Relaxed structures from a DFT study of atomic H adsorbed on Ru(0001) precovered with 7.5 CO per nm²

They can include metastable forms and reference structures, such as a clean host or a free molecule. Learned potentials proposed many of the starting structures, and made any amorphous part.

A slab (C12O12Ru100), relaxed in rev-vdW-DF2 with the first 50 atoms held:
124
Lattice="13.5531 0 0 -6.7765 11.7373 0 0 0 25" pbc="T T F"
Ru 0 1.565 6
Ru 2.711 1.565 6
Ru 5.421 1.565 6
Ru 8.132 1.565 6
Ru 10.842 1.565 6
Ru -1.355 3.912 6
Ru 1.355 3.912 6
Ru 4.066 3.912 6
Ru 6.777 3.912 6
Ru 9.487 3.912 6
Ru -2.711 6.26 6
Ru 0 6.26 6
Ru 2.711 6.26 6
Ru 5.421 6.26 6
Ru 8.132 6.26 6
Ru -4.066 8.607 6
Ru -1.355 8.607 6
Ru 1.355 8.607 6
Ru 4.066 8.607 6
Ru 6.776 8.607 6
Ru -5.421 10.955 6
Ru -2.711 10.955 6
Ru 0 10.955 6
Ru 2.711 10.955 6
Ru 5.421 10.955 6
Ru 1.355 0.782 8.138
Ru 4.066 0.782 8.138
Ru 6.777 0.782 8.138
Ru 9.487 0.782 8.138
Ru 12.198 0.782 8.138
Ru 0 3.13 8.138
Ru 2.711 3.13 8.138
Ru 5.421 3.13 8.138
Ru 8.132 3.13 8.138
Ru 10.843 3.13 8.138
Ru -1.355 5.477 8.138
Ru 1.355 5.477 8.138
Ru 4.066 5.477 8.138
Ru 6.777 5.477 8.138
Ru 9.487 5.477 8.138
Ru -2.711 7.825 8.138
Ru 0 7.825 8.138
Ru 2.711 7.825 8.138
Ru 5.421 7.825 8.138
Ru 8.132 7.825 8.138
Ru -4.066 10.172 8.138
Ru -1.355 10.172 8.138
Ru 1.355 10.172 8.138
Ru 4.066 10.172 8.138
Ru 6.777 10.172 8.138
Ru 0.009 1.554 10.272
Ru 2.699 1.566 10.253
Ru 5.439 1.573 10.263
Ru 8.143 1.558 10.265
Ru 10.843 1.579 10.275
Ru -1.371 3.907 10.264
Ru 1.386 3.924 10.263
Ru 4.07 3.893 10.261
Ru 6.767 3.93 10.256
Ru 9.498 3.902 10.254
Ru 0.008 6.243 10.266
Ru -2.691 6.263 10.259
Ru 2.701 6.272 10.268
Ru 5.442 6.265 10.272
Ru 8.121 6.252 10.259
Ru -4.066 8.591 10.255
Ru -1.353 8.624 10.258
Ru 1.378 8.605 10.25
Ru 4.065 8.582 10.257
Ru 6.79 8.608 10.266
Ru -0.01 10.949 10.274
Ru 5.427 10.95 10.261
Ru -5.415 10.965 10.265
Ru -2.694 10.956 10.259
Ru 2.715 10.968 10.252
Ru 6.787 0.788 12.316
Ru 2.719 3.127 12.318
Ru 5.427 3.138 12.313
Ru -1.351 5.47 12.313
Ru 1.371 5.474 12.318
Ru 6.784 5.463 12.32
Ru -2.701 7.817 12.308
Ru 2.729 7.815 12.326
Ru -1.351 10.162 12.329
Ru 1.372 0.781 12.364
Ru 4.095 0.806 12.439
Ru 9.482 0.78 12.379
Ru 12.239 0.764 12.45
Ru 8.105 3.125 12.429
Ru 10.855 3.145 12.388
Ru 0.042 3.168 12.429
Ru 4.079 5.476 12.443
Ru 9.519 5.491 12.435
Ru 0.002 7.801 12.435
Ru 5.406 7.806 12.375
Ru 8.167 7.801 12.38
Ru 4.04 10.137 12.397
Ru -4.011 10.15 12.415
Ru 1.341 10.196 12.427
Ru 6.791 10.185 12.448
C 10.922 1.542 13.816
C 6.819 8.632 13.806
C 6.7 11.702 13.936
C 0.919 10.584 14.24
C 4.258 1.103 14.306
C 7.856 2.998 14.309
C 0.163 3.347 14.319
C 4.08 5.483 14.339
C 9.666 5.647 14.32
C -0.037 7.535 14.312
C -3.848 10.003 14.306
C 3.939 9.976 14.297
O 10.74 1.638 14.989
O 6.795 8.421 14.979
O 0.128 0.058 15.096
O 4.359 1.272 15.446
O 3.902 9.896 15.446
O 0.679 10.789 15.355
O 7.708 2.919 15.452
O 0.226 3.443 15.468
O 4.086 5.487 15.495
O 9.752 5.737 15.469
O -0.062 7.378 15.458
O -3.757 9.916 15.453

A slab (C12O12Ru100), relaxed in rev-vdW-DF2 with the first 50 atoms held:
124
Lattice="13.5531 0 0 -6.7765 11.7373 0 0 0 25" pbc="T T F"
Ru 0 1.565 6
Ru 2.711 1.565 6
Ru 5.421 1.565 6
Ru 8.132 1.565 6
Ru 10.842 1.565 6
Ru -1.355 3.912 6
Ru 1.355 3.912 6
Ru 4.066 3.912 6
Ru 6.777 3.912 6
Ru 9.487 3.912 6
Ru -2.711 6.26 6
Ru 0 6.26 6
Ru 2.711 6.26 6
Ru 5.421 6.26 6
Ru 8.132 6.26 6
Ru -4.066 8.607 6
Ru -1.355 8.607 6
Ru 1.355 8.607 6
Ru 4.066 8.607 6
Ru 6.776 8.607 6
Ru -5.421 10.955 6
Ru -2.711 10.955 6
Ru 0 10.955 6
Ru 2.711 10.955 6
Ru 5.421 10.955 6
Ru 1.355 0.782 8.138
Ru 4.066 0.782 8.138
Ru 6.777 0.782 8.138
Ru 9.487 0.782 8.138
Ru 12.198 0.782 8.138
Ru 0 3.13 8.138
Ru 2.711 3.13 8.138
Ru 5.421 3.13 8.138
Ru 8.132 3.13 8.138
Ru 10.843 3.13 8.138
Ru -1.355 5.477 8.138
Ru 1.355 5.477 8.138
Ru 4.066 5.477 8.138
Ru 6.777 5.477 8.138
Ru 9.487 5.477 8.138
Ru -2.711 7.825 8.138
Ru 0 7.825 8.138
Ru 2.711 7.825 8.138
Ru 5.421 7.825 8.138
Ru 8.132 7.825 8.138
Ru -4.066 10.172 8.138
Ru -1.355 10.172 8.138
Ru 1.355 10.172 8.138
Ru 4.066 10.172 8.138
Ru 6.777 10.172 8.138
Ru 0.003 1.563 10.255
Ru 2.695 1.557 10.26
Ru 5.439 1.568 10.264
Ru 8.146 1.55 10.264
Ru 10.842 1.571 10.257
Ru -1.361 3.91 10.257
Ru 1.37 3.919 10.277
Ru 4.071 3.896 10.269
Ru 6.776 3.929 10.264
Ru 9.49 3.911 10.26
Ru 0.012 6.247 10.272
Ru -2.691 6.255 10.264
Ru 2.709 6.264 10.255
Ru 5.424 6.259 10.254
Ru 8.117 6.253 10.264
Ru -4.06 8.591 10.264
Ru -1.358 8.627 10.27
Ru 1.358 8.606 10.26
Ru 4.062 8.607 10.255
Ru 6.794 8.611 10.269
Ru -2.7 10.949 10.262
Ru -0.018 10.947 10.27
Ru 5.424 10.939 10.277
Ru -5.422 10.973 10.26
Ru 2.728 10.951 10.273
Ru 1.378 0.769 12.323
Ru 6.785 0.781 12.313
Ru 9.5 0.773 12.32
Ru 2.727 3.116 12.318
Ru 5.431 3.119 12.313
Ru -1.34 5.472 12.32
Ru 1.361 5.475 12.325
Ru 6.788 5.471 12.323
Ru -2.705 7.819 12.313
Ru 8.147 7.822 12.313
Ru -1.352 10.171 12.334
Ru 4.072 10.169 12.325
Ru 6.798 10.166 12.318
Ru 12.215 0.73 12.436
Ru 4.089 0.797 12.445
Ru 0.055 3.142 12.436
Ru 8.105 3.114 12.446
Ru 10.846 3.128 12.405
Ru 4.08 5.425 12.437
Ru 9.488 5.509 12.446
Ru -0.028 7.812 12.443
Ru 2.717 7.822 12.403
Ru 5.475 7.84 12.437
Ru -4.065 10.146 12.445
Ru 1.354 10.203 12.442
C 12.359 0.29 14.276
C 4.258 0.969 14.325
C 7.787 2.964 14.309
C 10.919 3.087 14.305
C 0.509 3.245 14.275
C 4.224 4.996 14.279
C 9.459 5.86 14.309
C -0.363 7.678 14.305
C 2.777 7.79 14.304
C 5.921 7.938 14.278
C -4.106 9.917 14.326
C 1.319 10.578 14.302
O 12.452 0.044 15.404
O 7.604 2.881 15.449
O 0.77 3.293 15.403
O 4.318 4.758 15.409
O 9.44 6.06 15.449
O -0.556 7.604 15.444
O 6.176 7.98 15.407
O 1.298 10.791 15.44
O 4.362 1.07 15.473
O 10.958 3.064 15.459
O 2.809 7.772 15.458
O -4.125 9.779 15.474

A slab (C12O12Ru100), relaxed in rev-vdW-DF2 with the first 50 atoms held:
124
Lattice="13.5531 0 0 -6.7765 11.7373 0 0 0 25" pbc="T T F"
Ru 0 1.565 6
Ru 2.711 1.565 6
Ru 5.421 1.565 6
Ru 8.132 1.565 6
Ru 10.842 1.565 6
Ru -1.355 3.912 6
Ru 1.355 3.912 6
Ru 4.066 3.912 6
Ru 6.777 3.912 6
Ru 9.487 3.912 6
Ru -2.711 6.26 6
Ru 0 6.26 6
Ru 2.711 6.26 6
Ru 5.421 6.26 6
Ru 8.132 6.26 6
Ru -4.066 8.607 6
Ru -1.355 8.607 6
Ru 1.355 8.607 6
Ru 4.066 8.607 6
Ru 6.776 8.607 6
Ru -5.421 10.955 6
Ru -2.711 10.955 6
Ru 0 10.955 6
Ru 2.711 10.955 6
Ru 5.421 10.955 6
Ru 1.355 0.782 8.138
Ru 4.066 0.782 8.138
Ru 6.777 0.782 8.138
Ru 9.487 0.782 8.138
Ru 12.198 0.782 8.138
Ru 0 3.13 8.138
Ru 2.711 3.13 8.138
Ru 5.421 3.13 8.138
Ru 8.132 3.13 8.138
Ru 10.843 3.13 8.138
Ru -1.355 5.477 8.138
Ru 1.355 5.477 8.138
Ru 4.066 5.477 8.138
Ru 6.777 5.477 8.138
Ru 9.487 5.477 8.138
Ru -2.711 7.825 8.138
Ru 0 7.825 8.138
Ru 2.711 7.825 8.138
Ru 5.421 7.825 8.138
Ru 8.132 7.825 8.138
Ru -4.066 10.172 8.138
Ru -1.355 10.172 8.138
Ru 1.355 10.172 8.138
Ru 4.066 10.172 8.138
Ru 6.777 10.172 8.138
Ru 4.073 8.6 10.248
Ru 0.008 1.551 10.268
Ru 2.697 1.565 10.256
Ru 5.436 1.569 10.264
Ru 8.135 1.554 10.256
Ru 10.841 1.585 10.272
Ru -1.376 3.903 10.267
Ru 1.38 3.923 10.269
Ru 4.067 3.893 10.265
Ru 6.767 3.925 10.252
Ru 9.497 3.9 10.258
Ru 0.015 6.245 10.267
Ru -2.695 6.261 10.259
Ru 2.699 6.261 10.257
Ru 5.428 6.268 10.258
Ru 8.119 6.251 10.262
Ru -4.071 8.589 10.259
Ru -1.355 8.622 10.264
Ru 1.358 8.603 10.258
Ru 6.79 8.601 10.272
Ru -0.012 10.948 10.268
Ru 5.421 10.949 10.278
Ru -5.416 10.967 10.259
Ru -2.698 10.954 10.259
Ru 2.721 10.957 10.254
Ru 6.786 0.778 12.311
Ru 2.709 3.12 12.319
Ru 5.433 3.124 12.311
Ru -1.348 5.467 12.312
Ru 1.358 5.468 12.326
Ru 6.786 5.463 12.315
Ru -2.712 7.813 12.309
Ru -1.346 10.171 12.328
Ru 4.039 10.151 12.304
Ru 1.364 0.774 12.36
Ru 4.092 0.804 12.442
Ru 9.481 0.767 12.374
Ru 8.104 3.124 12.427
Ru 10.849 3.14 12.388
Ru 0.035 3.163 12.428
Ru 4.09 5.441 12.433
Ru 9.515 5.49 12.438
Ru -0.031 7.81 12.439
Ru 2.738 7.829 12.425
Ru 5.412 7.814 12.374
Ru 8.15 7.804 12.375
Ru -4.018 10.149 12.413
Ru 1.363 10.202 12.441
Ru 12.232 0.755 12.454
Ru 6.781 10.182 12.451
C 10.892 1.488 13.82
C 6.736 8.638 13.822
C 6.666 11.682 13.945
C 4.253 1.1 14.309
C 7.849 2.983 14.305
C 0.144 3.325 14.321
C 4.245 5.096 14.292
C 9.666 5.631 14.323
C -0.302 7.664 14.31
C 2.883 7.882 14.319
C -3.864 9.994 14.304
C 1.251 10.589 14.297
O 10.73 1.639 14.99
O 6.774 8.43 14.993
O 0.105 0.043 15.102
O 4.352 1.271 15.449
O 7.697 2.902 15.447
O 4.344 4.892 15.427
O 1.176 10.8 15.432
O 0.204 3.414 15.47
O 9.756 5.713 15.472
O -0.463 7.583 15.453
O 2.965 7.918 15.47
O -3.773 9.902 15.45

A slab (C12O12Ru100), relaxed in rev-vdW-DF2 with the first 50 atoms held:
124
Lattice="13.5531 0 0 -6.7765 11.7373 0 0 0 25" pbc="T T F"
Ru 0 1.565 6
Ru 2.711 1.565 6
Ru 5.421 1.565 6
Ru 8.132 1.565 6
Ru 10.842 1.565 6
Ru -1.355 3.912 6
Ru 1.355 3.912 6
Ru 4.066 3.912 6
Ru 6.777 3.912 6
Ru 9.487 3.912 6
Ru -2.711 6.26 6
Ru 0 6.26 6
Ru 2.711 6.26 6
Ru 5.421 6.26 6
Ru 8.132 6.26 6
Ru -4.066 8.607 6
Ru -1.355 8.607 6
Ru 1.355 8.607 6
Ru 4.066 8.607 6
Ru 6.776 8.607 6
Ru -5.421 10.955 6
Ru -2.711 10.955 6
Ru 0 10.955 6
Ru 2.711 10.955 6
Ru 5.421 10.955 6
Ru 1.355 0.782 8.138
Ru 4.066 0.782 8.138
Ru 6.777 0.782 8.138
Ru 9.487 0.782 8.138
Ru 12.198 0.782 8.138
Ru 0 3.13 8.138
Ru 2.711 3.13 8.138
Ru 5.421 3.13 8.138
Ru 8.132 3.13 8.138
Ru 10.843 3.13 8.138
Ru -1.355 5.477 8.138
Ru 1.355 5.477 8.138
Ru 4.066 5.477 8.138
Ru 6.777 5.477 8.138
Ru 9.487 5.477 8.138
Ru -2.711 7.825 8.138
Ru 0 7.825 8.138
Ru 2.711 7.825 8.138
Ru 5.421 7.825 8.138
Ru 8.132 7.825 8.138
Ru -4.066 10.172 8.138
Ru -1.355 10.172 8.138
Ru 1.355 10.172 8.138
Ru 4.066 10.172 8.138
Ru 6.777 10.172 8.138
Ru 2.703 6.263 10.248
Ru 0.005 1.561 10.267
Ru 2.693 1.561 10.27
Ru 5.436 1.56 10.263
Ru 8.13 1.564 10.267
Ru 10.845 1.592 10.259
Ru -1.378 3.908 10.272
Ru 1.368 3.92 10.273
Ru 4.067 3.898 10.262
Ru 6.774 3.932 10.268
Ru 9.501 3.897 10.266
Ru 0.011 6.243 10.268
Ru -2.698 6.268 10.274
Ru 5.423 6.261 10.257
Ru 8.112 6.255 10.259
Ru -4.052 8.594 10.267
Ru -1.369 8.608 10.259
Ru 1.348 8.621 10.253
Ru 4.068 8.6 10.263
Ru 6.791 8.613 10.267
Ru 2.721 10.94 10.265
Ru 5.41 10.941 10.264
Ru -5.423 10.974 10.263
Ru -2.71 10.954 10.258
Ru 0.009 10.961 10.268
Ru 1.371 0.783 12.33
Ru 6.773 0.779 12.322
Ru 2.709 3.134 12.318
Ru 5.425 3.131 12.314
Ru 10.854 3.132 12.343
Ru -1.356 5.46 12.318
Ru 1.371 5.476 12.321
Ru 6.78 5.481 12.326
Ru -2.722 7.827 12.324
Ru 8.149 7.817 12.313
Ru 1.351 10.177 12.324
Ru 4.079 10.168 12.323
Ru 6.78 10.171 12.314
Ru 9.48 0.747 12.428
Ru 4.063 0.82 12.44
Ru 12.218 0.764 12.423
Ru 8.106 3.136 12.432
Ru 0.021 3.155 12.45
Ru 4.074 5.438 12.43
Ru 9.508 5.491 12.44
Ru -0.017 7.788 12.437
Ru 5.475 7.843 12.443
Ru 2.703 7.853 12.41
Ru -4.095 10.16 12.443
Ru -1.333 10.182 12.423
C 9.359 0.509 14.308
C 12.518 0.531 14.284
C 3.977 1.209 14.295
C 7.771 3.201 14.3
C 0.172 3.44 14.318
C 4.049 5.18 14.308
C 9.717 5.704 14.314
C -0.267 7.319 14.26
C 5.881 7.931 14.293
C 2.722 8.184 14.282
C -4.312 10.008 14.32
C -1.103 10.294 14.306
O 12.702 0.394 15.418
O 3.925 1.431 15.43
O 7.571 3.24 15.439
O -0.404 7.06 15.381
O 6.11 7.974 15.427
O 2.738 8.379 15.422
O 9.281 0.356 15.452
O 0.267 3.61 15.459
O 4.041 5.036 15.456
O 9.844 5.829 15.457
O -4.44 9.925 15.467
O -0.966 10.364 15.451

A slab (C12HO12Ru100), relaxed in rev-vdW-DF2 with the first 50 atoms held:
125
Lattice="13.5531 0 0 -6.7765 11.7373 0 0 0 22.5" pbc="T T F"
Ru 0 1.565 6
Ru 2.711 1.565 6
Ru 5.421 1.565 6
Ru 8.132 1.565 6
Ru 10.842 1.565 6
Ru -1.355 3.912 6
Ru 1.355 3.912 6
Ru 4.066 3.912 6
Ru 6.777 3.912 6
Ru 9.487 3.912 6
Ru -2.711 6.26 6
Ru 0 6.26 6
Ru 2.711 6.26 6
Ru 5.421 6.26 6
Ru 8.132 6.26 6
Ru -4.066 8.607 6
Ru -1.355 8.607 6
Ru 1.355 8.607 6
Ru 4.066 8.607 6
Ru 6.776 8.607 6
Ru -5.421 10.955 6
Ru -2.711 10.955 6
Ru 0 10.955 6
Ru 2.711 10.955 6
Ru 5.421 10.955 6
Ru 1.355 0.782 8.138
Ru 4.066 0.782 8.138
Ru 6.777 0.782 8.138
Ru 9.487 0.782 8.138
Ru 12.198 0.782 8.138
Ru 0 3.13 8.138
Ru 2.711 3.13 8.138
Ru 5.421 3.13 8.138
Ru 8.132 3.13 8.138
Ru 10.843 3.13 8.138
Ru -1.355 5.477 8.138
Ru 1.355 5.477 8.138
Ru 4.066 5.477 8.138
Ru 6.777 5.477 8.138
Ru 9.487 5.477 8.138
Ru -2.711 7.825 8.138
Ru 0 7.825 8.138
Ru 2.711 7.825 8.138
Ru 5.421 7.825 8.138
Ru 8.132 7.825 8.138
Ru -4.066 10.172 8.138
Ru -1.355 10.172 8.138
Ru 1.355 10.172 8.138
Ru 4.066 10.172 8.138
Ru 6.777 10.172 8.138
Ru 1.348 3.922 10.249
Ru 2.702 10.963 10.246
Ru 0.014 1.571 10.268
Ru 2.711 1.553 10.259
Ru 5.409 1.576 10.274
Ru 8.134 1.571 10.26
Ru 10.842 1.561 10.256
Ru -1.355 3.888 10.26
Ru 4.083 3.911 10.251
Ru 6.769 3.889 10.264
Ru 9.492 3.912 10.272
Ru -2.71 6.268 10.265
Ru 0.002 6.264 10.268
Ru 2.707 6.252 10.27
Ru 5.429 6.274 10.252
Ru 8.143 6.263 10.262
Ru -4.06 8.606 10.263
Ru -1.364 8.607 10.251
Ru 1.36 8.617 10.289
Ru 4.08 8.599 10.252
Ru 6.767 8.606 10.272
Ru 0.015 10.941 10.264
Ru 5.417 10.95 10.252
Ru -5.442 10.956 10.261
Ru -2.688 10.961 10.254
Ru 1.366 0.781 12.314
Ru 4.063 0.779 12.311
Ru 0.011 3.138 12.318
Ru 5.425 3.129 12.328
Ru 8.141 3.143 12.324
Ru 10.84 3.14 12.322
Ru 1.348 5.48 12.335
Ru 2.704 7.828 12.332
Ru 1.36 10.184 12.321
Ru 6.741 0.786 12.446
Ru 9.479 0.812 12.418
Ru 12.249 0.795 12.432
Ru 2.708 3.108 12.43
Ru -1.339 5.419 12.427
Ru 6.796 5.426 12.418
Ru 9.503 5.447 12.35
Ru 4.071 5.497 12.42
Ru 0.026 7.817 12.396
Ru 5.422 7.819 12.386
Ru 8.169 7.811 12.449
Ru 4.04 10.143 12.411
Ru -4.063 10.236 12.418
Ru -1.345 10.191 12.366
Ru 6.778 10.185 12.371
Ru -2.718 7.817 12.453
H 1.367 7.076 13.45
C 6.833 8.522 13.827
C -1.367 8.566 13.828
C -4.05 7.244 13.956
C 6.354 0.776 14.303
C 12.624 0.874 14.291
C 9.447 1.128 14.291
C 2.658 2.858 14.309
C 6.942 5.153 14.296
C -1.278 5.264 14.323
C 3.938 5.784 14.294
C 3.84 9.918 14.29
C -4.055 10.52 14.303
O -1.247 8.742 14.998
O 6.693 8.689 14.996
O -4.044 7.017 15.113
O 6.125 0.775 15.437
O 12.836 0.912 15.428
O 9.438 1.312 15.432
O 7.026 5.005 15.438
O 3.847 5.948 15.434
O 3.72 9.802 15.432
O -4.051 10.676 15.446
O 2.63 2.709 15.456
O -1.238 5.188 15.474

A slab (C12HO12Ru100), relaxed in rev-vdW-DF2 with the first 50 atoms held:
125
Lattice="13.5531 0 0 -6.7765 11.7373 0 0 0 22.5" pbc="T T F"
Ru 0 1.565 6
Ru 2.711 1.565 6
Ru 5.421 1.565 6
Ru 8.132 1.565 6
Ru 10.842 1.565 6
Ru -1.355 3.912 6
Ru 1.355 3.912 6
Ru 4.066 3.912 6
Ru 6.777 3.912 6
Ru 9.487 3.912 6
Ru -2.711 6.26 6
Ru 0 6.26 6
Ru 2.711 6.26 6
Ru 5.421 6.26 6
Ru 8.132 6.26 6
Ru -4.066 8.607 6
Ru -1.355 8.607 6
Ru 1.355 8.607 6
Ru 4.066 8.607 6
Ru 6.776 8.607 6
Ru -5.421 10.955 6
Ru -2.711 10.955 6
Ru 0 10.955 6
Ru 2.711 10.955 6
Ru 5.421 10.955 6
Ru 1.355 0.782 8.138
Ru 4.066 0.782 8.138
Ru 6.777 0.782 8.138
Ru 9.487 0.782 8.138
Ru 12.198 0.782 8.138
Ru 0 3.13 8.138
Ru 2.711 3.13 8.138
Ru 5.421 3.13 8.138
Ru 8.132 3.13 8.138
Ru 10.843 3.13 8.138
Ru -1.355 5.477 8.138
Ru 1.355 5.477 8.138
Ru 4.066 5.477 8.138
Ru 6.777 5.477 8.138
Ru 9.487 5.477 8.138
Ru -2.711 7.825 8.138
Ru 0 7.825 8.138
Ru 2.711 7.825 8.138
Ru 5.421 7.825 8.138
Ru 8.132 7.825 8.138
Ru -4.066 10.172 8.138
Ru -1.355 10.172 8.138
Ru 1.355 10.172 8.138
Ru 4.066 10.172 8.138
Ru 6.777 10.172 8.138
Ru -1.344 3.886 10.25
Ru 2.715 1.549 10.259
Ru 10.836 1.548 10.256
Ru 0.01 1.576 10.268
Ru 5.407 1.572 10.269
Ru 8.15 1.566 10.266
Ru 1.351 3.917 10.255
Ru 4.085 3.908 10.252
Ru 6.767 3.882 10.262
Ru 9.485 3.922 10.259
Ru 2.707 6.249 10.27
Ru -2.714 6.256 10.259
Ru 0.003 6.26 10.267
Ru 5.43 6.272 10.253
Ru 8.144 6.261 10.27
Ru -4.059 8.606 10.261
Ru -1.361 8.609 10.25
Ru 1.365 8.612 10.28
Ru 4.081 8.596 10.252
Ru 6.766 8.607 10.276
Ru 0.003 10.932 10.266
Ru 5.423 10.942 10.257
Ru -5.44 10.95 10.261
Ru -2.684 10.959 10.259
Ru 2.701 10.975 10.258
Ru 1.365 0.78 12.311
Ru 4.08 0.777 12.314
Ru 9.48 0.76 12.327
Ru 0.015 3.123 12.326
Ru 5.43 3.116 12.327
Ru 8.126 3.119 12.315
Ru 1.353 5.477 12.336
Ru 2.707 7.824 12.329
Ru 1.365 10.182 12.316
Ru 6.785 0.778 12.444
Ru 12.241 0.766 12.429
Ru 2.705 3.102 12.434
Ru 10.815 3.111 12.422
Ru -1.325 5.426 12.406
Ru 6.796 5.42 12.417
Ru 4.075 5.491 12.419
Ru 9.5 5.476 12.355
Ru -2.712 7.813 12.449
Ru 0.024 7.812 12.397
Ru 5.42 7.815 12.386
Ru 8.169 7.806 12.447
Ru -4.059 10.231 12.417
Ru -1.347 10.192 12.372
Ru 4.029 10.153 12.428
Ru 6.783 10.175 12.377
H 1.365 7.082 13.45
C 6.826 8.535 13.822
C -1.351 8.554 13.829
C -4.039 7.201 13.947
C 12.607 0.739 14.292
C 6.77 0.799 14.34
C 2.638 2.866 14.314
C 10.324 2.926 14.25
C 6.963 5.128 14.291
C -1.18 5.316 14.303
C 3.956 5.773 14.296
C 3.784 10.024 14.309
C -4.053 10.507 14.303
O -1.248 8.737 15
O 6.676 8.669 14.995
O -4.033 6.988 15.108
O 12.819 0.723 15.429
O 10.058 2.821 15.372
O 7.066 4.966 15.43
O 3.876 5.934 15.437
O -4.054 10.659 15.447
O 6.766 0.817 15.495
O 2.595 2.726 15.461
O -1.094 5.266 15.452
O 3.644 9.951 15.453

A slab (C12HO12Ru100), relaxed in rev-vdW-DF2 with the first 50 atoms held:
125
Lattice="13.5531 0 0 -6.7765 11.7373 0 0 0 22.5" pbc="T T F"
Ru 0 1.565 6
Ru 2.711 1.565 6
Ru 5.421 1.565 6
Ru 8.132 1.565 6
Ru 10.842 1.565 6
Ru -1.355 3.912 6
Ru 1.355 3.912 6
Ru 4.066 3.912 6
Ru 6.777 3.912 6
Ru 9.487 3.912 6
Ru -2.711 6.26 6
Ru 0 6.26 6
Ru 2.711 6.26 6
Ru 5.421 6.26 6
Ru 8.132 6.26 6
Ru -4.066 8.607 6
Ru -1.355 8.607 6
Ru 1.355 8.607 6
Ru 4.066 8.607 6
Ru 6.776 8.607 6
Ru -5.421 10.955 6
Ru -2.711 10.955 6
Ru 0 10.955 6
Ru 2.711 10.955 6
Ru 5.421 10.955 6
Ru 1.355 0.782 8.138
Ru 4.066 0.782 8.138
Ru 6.777 0.782 8.138
Ru 9.487 0.782 8.138
Ru 12.198 0.782 8.138
Ru 0 3.13 8.138
Ru 2.711 3.13 8.138
Ru 5.421 3.13 8.138
Ru 8.132 3.13 8.138
Ru 10.843 3.13 8.138
Ru -1.355 5.477 8.138
Ru 1.355 5.477 8.138
Ru 4.066 5.477 8.138
Ru 6.777 5.477 8.138
Ru 9.487 5.477 8.138
Ru -2.711 7.825 8.138
Ru 0 7.825 8.138
Ru 2.711 7.825 8.138
Ru 5.421 7.825 8.138
Ru 8.132 7.825 8.138
Ru -4.066 10.172 8.138
Ru -1.355 10.172 8.138
Ru 1.355 10.172 8.138
Ru 4.066 10.172 8.138
Ru 6.777 10.172 8.138
Ru -1.35 3.886 10.247
Ru 1.354 3.92 10.25
Ru 2.703 10.971 10.249
Ru 0.016 1.569 10.261
Ru 2.713 1.551 10.262
Ru 5.411 1.575 10.265
Ru 8.15 1.569 10.271
Ru 10.829 1.555 10.258
Ru 4.084 3.909 10.251
Ru 6.77 3.886 10.253
Ru 9.496 3.916 10.285
Ru -2.711 6.26 10.26
Ru 0.011 6.262 10.263
Ru 2.708 6.251 10.272
Ru 5.423 6.273 10.251
Ru 8.144 6.256 10.258
Ru -4.059 8.6 10.262
Ru -1.364 8.609 10.253
Ru 1.365 8.614 10.28
Ru 4.08 8.6 10.255
Ru 6.77 8.612 10.277
Ru 0.004 10.934 10.265
Ru 5.426 10.942 10.255
Ru -5.442 10.954 10.263
Ru -2.684 10.96 10.257
Ru 1.358 0.78 12.313
Ru 4.083 0.779 12.312
Ru 9.49 0.76 12.32
Ru 0.006 3.128 12.31
Ru 5.438 3.119 12.323
Ru 1.349 5.477 12.336
Ru 2.706 7.83 12.332
Ru 1.368 10.185 12.315
Ru 6.786 0.779 12.441
Ru 12.226 0.791 12.432
Ru 2.711 3.103 12.432
Ru 8.115 3.111 12.381
Ru 10.878 3.104 12.378
Ru -1.311 5.432 12.405
Ru 6.767 5.443 12.394
Ru 4.067 5.489 12.425
Ru 9.499 5.473 12.424
Ru -2.716 7.81 12.449
Ru 0.022 7.814 12.395
Ru 5.417 7.818 12.383
Ru 8.168 7.805 12.447
Ru -4.059 10.232 12.414
Ru -1.348 10.193 12.371
Ru 4.031 10.162 12.427
Ru 6.783 10.186 12.38
H 1.356 7.088 13.448
C 9.526 3.87 13.798
C -1.345 8.567 13.827
C 6.831 8.558 13.818
C -4.051 7.209 13.976
C 6.768 0.801 14.337
C 12.375 0.958 14.317
C 2.638 2.819 14.305
C -1.163 5.332 14.305
C 6.782 5.324 14.3
C 3.815 5.757 14.289
C 3.808 10.024 14.309
C -4.046 10.507 14.3
O 9.522 3.752 14.984
O 6.676 8.693 14.99
O -1.254 8.75 14.999
O -4.041 7.107 15.149
O 2.596 2.65 15.449
O 6.803 5.27 15.45
O 3.656 5.91 15.424
O -4.042 10.656 15.444
O 6.759 0.815 15.492
O 12.464 1.052 15.465
O -1.08 5.289 15.454
O 3.679 9.945 15.454
